Relaxed structures from a DFT study of Nb on Mg's site in MgO (Fm-3m)

They can include metastable forms and reference structures, such as a clean host or a free molecule. Learned potentials proposed many of the starting structures, and made any amorphous part.

A periodic cell (Mg79NbO80, charge +3), relaxed in HSE06:
160
Lattice="4.2019 8.4039 -8.4039 8.4039 8.4039 4.2019 8.4039 -8.4039 4.2019" pbc="T T T"
O 6.279 6.324 -6.325
Mg 4.2 6.226 -6.227
Mg 6.376 8.404 -6.228
O 8.407 2.086 -4.203
Mg 10.429 2.178 -4.203
O 2.1 4.202 -4.202
Mg 4.2 4.188 -4.186
O 6.295 4.205 -4.206
Mg 8.388 4.217 -4.203
O 10.52 4.199 -4.204
O 4.2 6.318 -4.206
Mg 6.306 6.296 -4.187
O 8.397 6.306 -4.211
Mg 10.502 6.317 -4.204
O 6.282 8.404 -4.21
Mg 8.417 8.404 -4.193
O 10.5 8.404 -4.208
O 8.397 10.503 -4.211
Mg 10.502 10.492 -4.204
O 10.52 12.61 -4.204
O 12.605 0 -2.219
Mg 6.302 0 -2.101
O 8.411 0 -2.121
O 2.078 2.081 -2.078
Mg 4.215 2.108 -2.105
O 6.302 2.1 -2.101
Mg 8.389 2.108 -2.097
O 10.526 2.081 -2.124
O 14.683 2.081 -2.123
O 4.197 4.2 -2.094
Mg 6.302 4.202 -2.101
O 8.407 4.2 -2.107
Mg 10.497 4.219 -2.097
O 12.603 4.199 -2.116
Mg 14.71 4.219 -2.094
O 6.302 6.304 -2.101
Mg 8.403 6.3 -2.113
O 10.501 6.304 -2.103
Mg 12.603 6.317 -2.099
O 14.703 6.304 -2.098
Mg 16.791 6.298 -2.107
Mg 6.302 8.404 -2.101
O 8.4 8.404 -2.116
Mg 10.509 8.404 -2.114
O 12.599 8.404 -2.097
Mg 14.692 8.404 -2.106
O 16.813 8.404 -2.081
Mg 8.403 10.509 -2.113
O 10.501 10.504 -2.103
Mg 12.603 10.492 -2.099
O 14.703 10.504 -2.098
Mg 16.791 10.511 -2.107
Mg 10.497 12.589 -2.097
O 12.603 12.61 -2.116
Mg 14.71 12.589 -2.094
Mg 10.43 0 -2.026
Mg 12.604 2.178 -2.025
Mg 8.405 8.404 -0.08
Mg 6.314 -2.104 0
O 8.412 -2.098 -0.006
Mg 10.498 -2.106 0.016
Nb -0.001 0 0
O 1.981 0 0.001
Mg 4.281 0 0.002
O 6.317 0 -0.003
Mg 8.394 0 0.014
O 10.523 0 -0.006
O 4.197 2.086 0.001
Mg 6.314 2.105 0
O 8.412 2.099 -0.006
Mg 10.498 2.107 0.016
O 12.604 2.086 -0.004
Mg 14.71 2.108 0.015
Mg 2.175 2.178 0.001
Mg 4.216 4.217 0.001
O 6.309 4.205 0.004
Mg 8.404 4.188 -0.015
O 10.504 4.202 0
Mg 12.604 4.217 0.015
O 14.699 4.2 -0.004
Mg 16.792 4.188 -0.001
Mg 18.832 6.226 -0.001
Mg 6.298 6.296 -0.014
O 8.404 6.318 0.004
Mg 10.51 6.298 -0.016
O 12.596 6.306 0.006
Mg 14.694 6.3 0
O 16.811 6.318 -0.001
O 10.484 8.404 0.006
Mg 12.614 8.404 -0.014
O 14.691 8.404 0.003
Mg 16.727 8.404 -0.002
O 19.026 8.404 0
Mg 10.51 10.511 -0.016
O 12.596 10.503 0.006
Mg 14.694 10.509 0
Mg 12.603 0 0.08
Mg 8.404 6.226 2.026
Mg 10.578 8.404 2.027
O 4.201 -4.201 2.101
Mg 6.298 -4.185 2.094
O 8.405 -4.205 2.117
Mg 10.511 -4.185 2.097
Mg 4.217 -2.106 2.107
O 6.305 -2.1 2.098
Mg 8.405 -2.087 2.099
O 10.507 -2.1 2.104
Mg 12.605 -2.104 2.113
O 4.195 0 2.082
Mg 6.316 0 2.106
O 8.409 0 2.097
Mg 10.499 0 2.115
O 12.608 0 2.116
Mg 4.217 2.107 2.107
O 6.305 2.1 2.098
Mg 8.405 2.088 2.099
O 10.507 2.1 2.104
Mg 12.605 2.105 2.113
O 14.706 2.1 2.101
O 4.201 4.202 2.101
Mg 6.298 4.186 2.094
O 8.405 4.206 2.117
Mg 10.511 4.186 2.097
O 12.601 4.205 2.108
Mg 14.706 4.202 2.101
O 16.811 4.205 2.095
O 6.325 6.324 2.124
O 10.481 6.324 2.124
Mg 12.619 6.297 2.097
O 14.706 6.304 2.101
Mg 16.792 6.296 2.105
O 18.93 6.324 2.078
O 12.597 8.404 2.121
O 8.403 8.404 2.22
O 8.403 -6.421 4.202
O 10.488 -4.205 4.204
Mg 8.403 -4.119 4.202
O 8.403 -2.087 4.202
Mg 10.506 -2.087 4.204
O 12.611 -2.098 4.211
Mg 8.403 0 4.202
O 10.508 0 4.208
Mg 12.591 0 4.193
O 14.726 0 4.21
O 8.403 2.088 4.202
Mg 10.506 2.088 4.204
O 12.611 2.099 4.211
Mg 14.702 2.108 4.188
O 16.808 2.086 4.206
Mg 8.403 4.12 4.202
O 10.488 4.206 4.204
Mg 12.62 4.188 4.203
O 14.712 4.2 4.206
Mg 16.808 4.217 4.187
Mg 10.579 6.226 4.203
O 12.601 6.318 4.203
O 8.403 6.422 4.202
Mg 14.631 0 6.229
Mg 16.808 2.178 6.228
O 14.729 2.081 6.326

A periodic cell (Mg79NbO80, charge +2, net moment 1 μB), relaxed in HSE06:
160
Lattice="4.2019 8.4039 -8.4039 8.4039 8.4039 4.2019 8.4039 -8.4039 4.2019" pbc="T T T"
Nb 4.201 6.303 -6.303
O 6.286 6.303 -6.302
Mg 6.377 8.454 -6.302
O 8.404 12.605 -6.298
O 8.403 2.101 -4.202
Mg 10.501 2.11 -4.207
O 12.607 2.091 -4.188
O 2.114 4.214 -4.216
O 6.288 4.214 -4.215
Mg 8.417 4.199 -4.194
O 10.507 4.2 -4.201
O 4.201 6.303 -4.217
Mg 6.352 6.303 -4.151
O 8.404 6.303 -4.207
Mg 10.512 6.303 -4.197
O 6.288 8.393 -4.215
Mg 8.417 8.407 -4.194
O 10.507 8.406 -4.201
O 8.403 10.505 -4.202
Mg 10.501 10.497 -4.207
O 12.607 10.516 -4.188
O 10.518 12.618 -4.188
O 12.605 14.707 -4.186
Mg 4.2 4.153 -4.126
O 12.605 -0.105 -2.101
O 8.398 -0.005 -2.102
Mg 10.429 0.05 -2.101
O 2.1 2.101 -2.101
Mg 4.201 2.091 -2.088
O 6.297 2.104 -2.104
Mg 8.39 2.111 -2.101
O 10.518 2.091 -2.102
O 14.692 2.091 -2.099
Mg 12.605 2.159 -2.101
O 4.199 4.208 -2.096
Mg 6.307 4.199 -2.088
O 8.402 4.201 -2.105
Mg 10.503 4.21 -2.101
O 12.605 4.207 -2.101
Mg 14.706 4.21 -2.1
O 6.296 6.303 -2.101
Mg 8.414 6.303 -2.093
O 10.503 6.303 -2.103
Mg 12.605 6.303 -2.101
O 14.707 6.303 -2.099
O 8.402 8.405 -2.105
Mg 10.503 8.396 -2.101
O 12.605 8.399 -2.101
Mg 14.706 8.396 -2.1
O 16.808 8.405 -2.096
Mg 12.605 10.448 -2.101
Mg 8.39 10.495 -2.101
O 10.518 10.516 -2.102
O 14.692 10.516 -2.099
Mg 10.429 12.557 -2.101
Mg 14.781 12.557 -2.1
O 12.605 12.711 -2.101
Mg 18.858 6.303 -0.05
Mg 6.302 -2.101 0
O 8.404 -2.101 -0.006
O 2.086 -0.011 0.015
Mg 4.214 0.004 -0.005
O 6.302 0.001 0
Mg 8.39 0.004 0.006
O 10.518 -0.011 -0.014
Mg 2.105 2.11 -0.003
O 4.198 2.098 0.006
Mg 6.302 2.101 0
O 8.406 2.098 -0.005
Mg 10.499 2.11 0.003
O 12.603 2.091 -0.013
Mg 14.709 2.11 0.005
Mg 4.2 4.2 0.008
O 6.302 4.202 0
Mg 8.404 4.2 -0.007
O 10.505 4.2 -0.003
Mg 12.605 4.21 0.001
O 14.703 4.2 0
Mg 16.793 4.199 -0.007
Mg 6.302 6.303 0
O 8.403 6.303 -0.007
Mg 10.509 6.303 -0.008
O 12.603 6.303 0.001
Mg 14.698 6.303 -0.005
O 16.806 6.303 0.006
Mg 8.404 8.406 -0.007
O 10.505 8.406 -0.003
Mg 12.605 8.396 0.001
O 14.703 8.406 0
Mg 16.793 8.407 -0.007
O 18.922 8.393 0.014
Mg 10.499 10.497 0.003
O 12.603 10.516 -0.013
Mg 14.709 10.497 0.006
Mg 10.454 -2.101 0.051
Mg 12.604 0.05 0.076
O 4.206 -4.196 2.103
Mg 6.31 -4.204 2.102
O 8.407 -4.202 2.1
Mg 10.497 -4.205 2.115
Mg 4.248 -2.101 2.103
O 6.309 -2.101 2.102
Mg 8.395 -2.101 2.112
O 10.509 -2.101 2.102
Mg 12.603 -2.101 2.149
O 4.206 -0.005 2.103
Mg 6.31 0.003 2.102
O 8.407 0.001 2.1
Mg 10.497 0.003 2.115
O 12.603 -0.005 2.106
Mg 14.711 0.004 2.114
Mg 4.214 2.111 2.102
O 6.307 2.104 2.104
Mg 8.404 2.091 2.088
O 10.504 2.101 2.101
Mg 12.605 2.111 2.114
O 14.701 2.098 2.098
Mg 6.297 4.199 2.088
O 8.405 4.208 2.096
Mg 10.512 4.199 2.087
O 12.601 4.201 2.102
Mg 14.698 4.2 2.1
O 16.802 4.208 2.1
O 6.308 6.303 2.102
Mg 8.405 6.303 2.054
O 10.499 6.303 2.1
Mg 12.613 6.303 2.091
O 14.699 6.303 2.101
Mg 16.76 6.303 2.099
O 18.924 6.303 2.101
O 8.405 8.399 2.096
Mg 10.512 8.407 2.087
O 12.601 8.405 2.103
Mg 14.698 8.406 2.1
Mg 8.404 4.153 4.127
Mg 8.403 -4.194 4.202
O 10.503 -4.204 4.206
O 8.405 -2.101 4.202
Mg 10.499 -2.101 4.21
O 12.605 -2.101 4.209
Mg 8.403 -0.008 4.202
O 10.503 0.003 4.206
Mg 12.604 0.003 4.21
O 14.706 0.001 4.202
Mg 10.509 2.093 4.199
O 12.602 2.104 4.208
Mg 14.706 2.101 4.202
O 16.81 2.104 4.197
O 10.49 4.214 4.217
Mg 12.618 4.199 4.197
O 14.706 4.202 4.202
Mg 16.794 4.199 4.208
Mg 10.554 6.303 4.152
O 12.604 6.303 4.209
Mg 12.594 -2.101 6.295
Mg 14.701 0.004 6.29
Mg 12.618 2.091 6.304
O 14.711 2.098 6.306
Mg 16.807 2.111 6.29
Mg 16.808 0.05 8.329

A periodic cell (Mg79NbO80, charge +1, net moment 2 μB), relaxed in HSE06:
160
Lattice="4.2019 8.4039 -8.4039 8.4039 8.4039 4.2019 8.4039 -8.4039 4.2019" pbc="T T T"
Mg 4.201 6.278 -6.257
O 6.296 6.309 -6.309
Mg 8.41 6.302 -6.297
Mg 6.327 8.404 -6.257
Mg 8.41 10.507 -6.297
O 8.402 2.099 -4.203
Mg 10.456 2.15 -4.202
O 2.1 4.203 -4.202
Mg 4.201 4.196 -4.194
O 6.301 4.202 -4.202
Mg 8.394 4.211 -4.202
O 10.506 4.203 -4.203
O 4.2 6.298 -4.191
Mg 6.303 6.301 -4.192
O 8.402 6.303 -4.204
Mg 10.504 6.308 -4.202
O 6.305 8.404 -4.192
Mg 8.409 8.404 -4.194
O 10.504 8.404 -4.202
O 8.402 10.506 -4.204
Mg 10.504 10.501 -4.202
O 10.506 12.606 -4.203
Mg 6.302 0.001 -2.101
O 8.404 0.001 -2.103
Mg 10.479 0.001 -2.056
O 2.094 2.095 -2.093
Mg 4.208 2.102 -2.105
O 6.302 2.1 -2.101
Mg 8.396 2.103 -2.097
O 10.51 2.095 -2.108
Mg 12.605 2.127 -2.056
O 14.7 2.096 -2.108
O 4.199 4.198 -2.096
Mg 6.302 4.201 -2.101
O 8.405 4.198 -2.105
Mg 10.502 4.209 -2.097
O 12.605 4.202 -2.102
Mg 14.707 4.21 -2.096
O 6.302 6.301 -2.101
Mg 8.404 6.3 -2.105
O 10.505 6.302 -2.104
Mg 12.605 6.307 -2.101
O 14.706 6.304 -2.101
Mg 6.302 8.404 -2.101
O 8.405 8.404 -2.105
Mg 10.509 8.404 -2.106
O 12.607 8.404 -2.103
Mg 14.703 8.404 -2.105
Mg 8.404 10.509 -2.106
O 10.505 10.507 -2.104
Mg 12.605 10.502 -2.101
O 14.706 10.505 -2.101
Mg 10.502 12.6 -2.097
O 12.605 12.607 -2.102
Mg 14.707 12.599 -2.096
O 12.605 0 -2.023
Mg 6.306 -2.101 0.001
O 8.404 -2.1 -0.001
Mg 10.501 -2.103 0.01
Nb -0.001 0.001 0
O 2.109 0.001 0.001
Mg 4.23 0.001 0.002
O 6.304 0.001 0.001
Mg 8.397 0.001 0.009
O 10.499 0.001 0.011
Mg 12.603 0.001 0.036
O 4.203 2.099 0.002
Mg 6.306 2.103 0.001
O 8.404 2.101 -0.001
Mg 10.501 2.104 0.01
O 12.604 2.107 0.011
Mg 14.707 2.104 0.01
Mg 2.149 2.15 0.001
Mg 4.21 4.211 0
O 6.304 4.202 0.001
Mg 8.403 4.196 -0.008
O 10.504 4.203 0
Mg 12.605 4.209 0.008
O 14.705 4.203 -0.001
Mg 16.798 4.195 0
Mg 6.301 6.301 -0.01
O 8.404 6.298 -0.011
Mg 10.508 6.301 -0.01
O 12.604 6.304 0.001
Mg 14.702 6.302 0
O 16.806 6.307 -0.001
Mg 18.859 6.255 -0.001
Mg 8.405 8.405 -0.036
O 10.509 8.404 -0.01
Mg 12.611 8.404 -0.008
O 14.704 8.404 0
Mg 16.779 8.404 -0.001
O 18.9 8.404 -0.001
Mg 10.508 10.508 -0.01
O 12.604 10.505 0.001
Mg 14.702 10.506 0
O 8.403 8.405 2.023
O 4.201 -4.201 2.101
Mg 6.301 -4.194 2.096
O 8.403 -4.202 2.102
Mg 10.506 -4.195 2.097
O 6.303 -2.1 2.101
Mg 8.403 -2.097 2.101
O 10.503 -2.102 2.104
Mg 12.604 -2.104 2.106
O 4.2 0.001 2.1
Mg 6.306 0.001 2.105
O 8.401 0.001 2.103
Mg 10.499 0.001 2.107
O 12.603 0.001 2.106
O 6.303 2.101 2.101
Mg 8.403 2.098 2.101
O 10.503 2.103 2.104
Mg 12.604 2.105 2.106
O 14.706 2.104 2.101
O 4.201 4.203 2.101
Mg 6.302 4.196 2.096
O 8.403 4.203 2.102
Mg 10.506 4.196 2.097
O 12.603 4.207 2.106
Mg 14.706 4.204 2.101
O 16.809 4.207 2.097
O 6.308 6.309 2.108
Mg 8.404 6.279 2.056
O 10.498 6.31 2.109
Mg 12.612 6.303 2.097
O 14.706 6.305 2.101
Mg 16.8 6.303 2.105
O 18.914 6.31 2.094
Mg 10.529 8.404 2.056
O 12.604 8.404 2.103
O 8.403 -6.294 4.202
Mg 8.403 -4.173 4.202
O 10.502 -4.201 4.203
O 8.403 -2.099 4.202
Mg 10.504 -2.096 4.202
O 12.606 -2.101 4.204
Mg 8.403 0.001 4.202
O 10.504 0.001 4.203
Mg 12.599 0.001 4.195
O 14.703 0.001 4.192
O 8.403 2.1 4.202
Mg 10.504 2.097 4.202
O 12.606 2.102 4.204
Mg 14.705 2.104 4.192
O 16.808 2.107 4.191
Mg 8.403 4.174 4.202
O 10.502 4.202 4.203
Mg 12.614 4.195 4.202
O 14.707 4.203 4.203
Mg 16.807 4.209 4.194
O 8.403 6.295 4.203
Mg 10.553 6.255 4.203
O 12.606 6.306 4.203
Mg 12.598 -2.101 6.297
O 12.606 0.001 6.304
Mg 14.682 0.001 6.257
Mg 12.598 2.103 6.297
O 14.712 2.096 6.31
Mg 16.807 2.127 6.258

A periodic cell (Mg79NbO80, charge +3), relaxed in DD-r2SCAN (33.3% exact exchange):
160
Lattice="4.1658 8.3316 -8.3316 8.3316 8.3316 4.1658 8.3316 -8.3316 4.1658" pbc="T T T"
O 6.225 6.269 -6.27
O 8.33 4.166 -6.248
Mg 4.164 6.171 -6.172
Mg 6.323 8.332 -6.173
Nb 12.496 0 -4.165
O 12.496 1.971 -4.165
O 8.334 2.069 -4.166
Mg 10.337 2.161 -4.166
O 6.241 4.169 -4.169
Mg 8.315 4.18 -4.166
O 10.428 4.163 -4.167
Mg 12.496 4.245 -4.165
Mg 6.252 6.242 -4.15
O 4.164 6.263 -4.168
O 8.325 6.251 -4.174
Mg 10.412 6.262 -4.167
O 12.496 6.261 -4.165
O 6.229 8.332 -4.172
Mg 8.345 8.332 -4.156
O 10.41 8.332 -4.171
Mg 12.496 8.332 -4.165
O 8.325 10.412 -4.174
Mg 10.412 10.401 -4.167
O 12.496 10.402 -4.165
Mg 12.496 12.418 -4.165
O 10.428 12.5 -4.167
O 12.496 14.692 -4.165
Mg 4.164 4.151 -4.15
O 12.496 0 -2.194
Mg 6.248 0 -2.082
O 8.337 0 -2.101
O 2.059 2.062 -2.059
Mg 4.179 2.09 -2.086
O 6.248 2.082 -2.082
Mg 8.316 2.09 -2.078
O 10.436 2.062 -2.105
O 14.556 2.062 -2.104
O 4.16 4.163 -2.076
Mg 6.248 4.166 -2.082
O 8.335 4.163 -2.089
Mg 10.406 4.183 -2.078
O 12.494 4.163 -2.097
Mg 14.583 4.183 -2.075
O 16.662 4.166 -2.082
O 6.248 6.25 -2.082
Mg 8.33 6.246 -2.094
O 10.41 6.25 -2.085
O 14.577 6.25 -2.079
Mg 16.646 6.243 -2.088
Mg 12.494 6.262 -2.08
O 8.327 8.332 -2.096
Mg 10.418 8.332 -2.095
O 12.491 8.332 -2.079
Mg 14.566 8.332 -2.087
O 16.667 8.332 -2.064
Mg 8.33 10.418 -2.094
O 10.41 10.414 -2.085
Mg 12.494 10.401 -2.08
O 14.577 10.414 -2.079
Mg 16.646 10.42 -2.088
Mg 10.406 12.48 -2.078
O 12.494 12.5 -2.097
Mg 14.583 12.48 -2.075
Mg 10.338 0 -2.007
Mg 12.495 2.161 -2.006
Mg 8.332 8.332 -0.076
O 10.413 -4.166 0.001
Mg 6.259 -2.086 0.001
O 8.339 -2.08 -0.005
Mg 10.407 -2.088 0.017
O 1.97 0 0.001
Mg 4.241 0 0.003
O 6.262 0 -0.002
Mg 8.322 0 0.015
O 10.432 0 -0.005
O 4.161 2.069 0.002
Mg 6.259 2.086 0.001
O 8.34 2.08 -0.005
Mg 10.407 2.088 0.017
O 12.495 2.069 -0.003
Mg 14.583 2.09 0.016
Mg 2.158 2.161 0.002
Mg 4.18 4.18 0.002
O 6.254 4.169 0.005
Mg 8.331 4.151 -0.014
O 10.413 4.166 0.001
Mg 12.495 4.18 0.016
O 14.573 4.163 -0.003
Mg 16.647 4.151 0
Mg 6.243 6.242 -0.014
Mg 10.419 6.243 -0.015
Mg 14.567 6.246 0.001
Mg 18.669 6.171 0
O 8.331 6.263 0.004
O 12.487 6.251 0.007
O 16.665 6.263 0
O 10.395 8.332 0.006
Mg 12.505 8.332 -0.014
O 14.565 8.332 0.004
Mg 16.585 8.332 -0.001
O 18.857 8.332 0
Mg 10.419 10.42 -0.015
O 12.487 10.412 0.007
Mg 14.567 10.418 0.001
Mg 12.494 0 0.078
Mg 8.331 6.171 2.008
Mg 10.489 8.332 2.008
O 8.333 -4.169 2.098
Mg 6.244 -4.149 2.077
Mg 10.42 -4.149 2.08
Mg 4.181 -2.088 2.09
O 6.25 -2.082 2.081
Mg 8.332 -2.07 2.082
O 10.416 -2.082 2.086
Mg 12.496 -2.086 2.096
O 4.159 0 2.065
Mg 6.261 0 2.089
O 8.336 0 2.08
Mg 10.408 0 2.097
O 12.499 0 2.098
Mg 14.579 0 2.084
Mg 4.181 2.088 2.09
O 6.25 2.082 2.081
Mg 8.332 2.07 2.082
O 10.416 2.082 2.086
Mg 12.496 2.086 2.096
O 14.579 2.082 2.084
Mg 6.244 4.149 2.077
Mg 10.42 4.149 2.08
O 8.333 4.169 2.098
O 12.492 4.169 2.09
Mg 14.579 4.166 2.084
O 16.666 4.169 2.077
Mg 12.511 6.242 2.079
O 14.579 6.25 2.084
Mg 16.647 6.242 2.088
O 6.27 6.269 2.106
O 10.391 6.269 2.106
O 18.767 6.269 2.061
O 12.489 8.332 2.103
O 8.331 8.332 2.196
O 10.399 -4.169 4.169
Mg 10.415 -2.07 4.169
O 12.502 -2.08 4.176
O 10.417 0 4.172
Mg 12.482 0 4.158
O 14.598 0 4.174
Mg 10.415 2.07 4.169
O 12.502 2.08 4.176
Mg 14.575 2.09 4.152
O 16.663 2.069 4.17
O 10.399 4.169 4.169
Mg 12.511 4.151 4.168
O 14.586 4.163 4.171
Mg 16.663 4.18 4.151
Mg 10.49 6.171 4.167
O 12.493 6.263 4.168
Mg 14.504 0 6.174
Mg 16.663 2.161 6.173
O 14.602 2.062 6.272

A periodic cell (Mg79NbO80, charge +2, net moment 1 μB), relaxed in DD-r2SCAN (33.3% exact exchange):
160
Lattice="4.1658 8.3316 -8.3316 8.3316 8.3316 4.1658 8.3316 -8.3316 4.1658" pbc="T T T"
Nb 4.165 6.249 -6.248
O 6.237 6.249 -6.248
Mg 6.324 8.383 -6.247
O 8.332 12.497 -6.244
O 8.331 2.083 -4.165
Mg 10.411 2.092 -4.171
O 12.498 2.074 -4.153
O 2.096 4.177 -4.179
O 6.234 4.177 -4.179
Mg 8.345 4.163 -4.158
O 10.417 4.164 -4.165
O 4.165 6.249 -4.176
O 8.332 6.249 -4.17
Mg 10.422 6.249 -4.16
O 6.234 8.32 -4.179
Mg 8.345 8.335 -4.158
O 10.417 8.334 -4.165
O 8.331 10.414 -4.165
Mg 10.411 10.405 -4.171
O 12.498 10.424 -4.153
O 10.428 12.509 -4.152
O 12.497 14.58 -4.155
Mg 4.164 4.115 -4.089
Mg 6.3 6.249 -4.113
O 12.497 -0.095 -2.082
O 8.325 -0.005 -2.084
Mg 10.338 0.051 -2.083
O 2.082 2.083 -2.082
Mg 4.165 2.073 -2.069
O 6.243 2.086 -2.085
Mg 8.318 2.093 -2.083
O 10.426 2.074 -2.084
Mg 12.497 2.137 -2.082
O 14.567 2.074 -2.081
O 4.163 4.171 -2.076
Mg 6.253 4.162 -2.069
O 8.329 4.165 -2.087
Mg 10.414 4.174 -2.083
O 12.497 4.17 -2.082
Mg 14.58 4.174 -2.082
O 6.242 6.249 -2.082
Mg 8.342 6.249 -2.074
O 10.413 6.249 -2.084
Mg 12.497 6.249 -2.082
O 14.58 6.249 -2.081
O 8.329 8.332 -2.087
Mg 10.414 8.324 -2.083
O 12.497 8.327 -2.082
Mg 14.58 8.324 -2.082
O 16.664 8.332 -2.078
Mg 8.318 10.404 -2.083
O 10.426 10.424 -2.084
Mg 12.497 10.361 -2.082
O 14.567 10.424 -2.081
Mg 10.338 12.446 -2.083
Mg 14.655 12.446 -2.082
O 12.497 12.593 -2.082
Mg 18.693 6.249 -0.052
Mg 6.248 -2.083 0.001
O 8.331 -2.083 -0.005
O 2.068 -0.012 0.015
Mg 4.178 0.003 -0.005
O 6.248 0 0.001
Mg 8.318 0.003 0.006
O 10.427 -0.012 -0.014
Mg 2.087 2.092 -0.002
O 4.162 2.08 0.006
Mg 6.248 2.083 0.001
O 8.334 2.08 -0.005
Mg 10.408 2.092 0.004
O 12.495 2.074 -0.012
Mg 14.583 2.092 0.006
Mg 4.164 4.164 0.008
O 6.248 4.165 0.001
Mg 8.332 4.164 -0.007
O 10.414 4.164 -0.003
Mg 12.496 4.174 0.001
O 14.576 4.164 0
Mg 16.648 4.163 -0.007
Mg 6.248 6.249 0.001
O 8.331 6.249 -0.006
Mg 10.419 6.249 -0.008
O 12.495 6.249 0.001
Mg 14.571 6.249 -0.004
O 16.661 6.249 0.005
Mg 8.332 8.334 -0.007
O 10.414 8.334 -0.003
Mg 12.496 8.324 0.001
O 14.576 8.334 0
Mg 16.648 8.335 -0.007
O 18.759 8.32 0.014
Mg 10.408 10.405 0.004
O 12.495 10.424 -0.012
Mg 14.583 10.405 0.006
Mg 10.361 -2.083 0.053
Mg 12.496 0.051 0.076
Mg 8.333 6.249 2.037
O 4.171 -4.161 2.085
Mg 6.255 -4.168 2.085
O 8.335 -4.166 2.082
Mg 10.406 -4.169 2.098
Mg 4.211 -2.083 2.085
O 6.255 -2.083 2.084
Mg 8.323 -2.083 2.095
O 10.418 -2.083 2.085
Mg 12.495 -2.083 2.13
O 4.171 -0.005 2.085
Mg 6.255 0.002 2.085
O 8.335 0.001 2.082
Mg 10.406 0.003 2.098
O 12.495 -0.005 2.089
Mg 14.585 0.003 2.097
Mg 4.178 2.093 2.084
O 6.253 2.086 2.086
Mg 8.331 2.073 2.071
O 10.414 2.083 2.083
Mg 12.496 2.093 2.096
O 14.574 2.08 2.081
Mg 6.243 4.162 2.07
O 8.332 4.171 2.078
Mg 10.421 4.163 2.069
O 12.492 4.165 2.085
Mg 14.572 4.164 2.082
O 16.657 4.171 2.082
O 6.254 6.249 2.083
O 10.409 6.249 2.082
Mg 12.505 6.249 2.072
O 14.573 6.249 2.083
Mg 16.616 6.249 2.082
O 18.756 6.249 2.083
O 8.332 8.327 2.078
Mg 10.421 8.335 2.069
O 12.492 8.332 2.085
Mg 14.572 8.334 2.082
Mg 8.332 4.115 4.09
Mg 10.466 6.249 4.114
Mg 8.331 -4.158 4.166
O 10.413 -4.168 4.17
O 8.333 -2.083 4.166
Mg 10.409 -2.083 4.174
O 12.496 -2.083 4.173
Mg 8.331 -0.008 4.166
O 10.413 0.002 4.17
Mg 12.495 0.002 4.174
O 14.579 0 4.166
Mg 10.419 2.074 4.163
O 12.494 2.086 4.172
Mg 14.579 2.083 4.166
O 16.665 2.086 4.161
O 10.4 4.177 4.181
Mg 12.51 4.162 4.161
O 14.579 4.165 4.166
Mg 16.649 4.162 4.172
O 12.497 6.249 4.172
Mg 12.486 -2.083 6.241
Mg 14.574 0.003 6.236
Mg 12.509 2.073 6.25
Mg 16.663 2.093 6.236
O 14.585 2.08 6.252
Mg 16.663 0.051 8.256
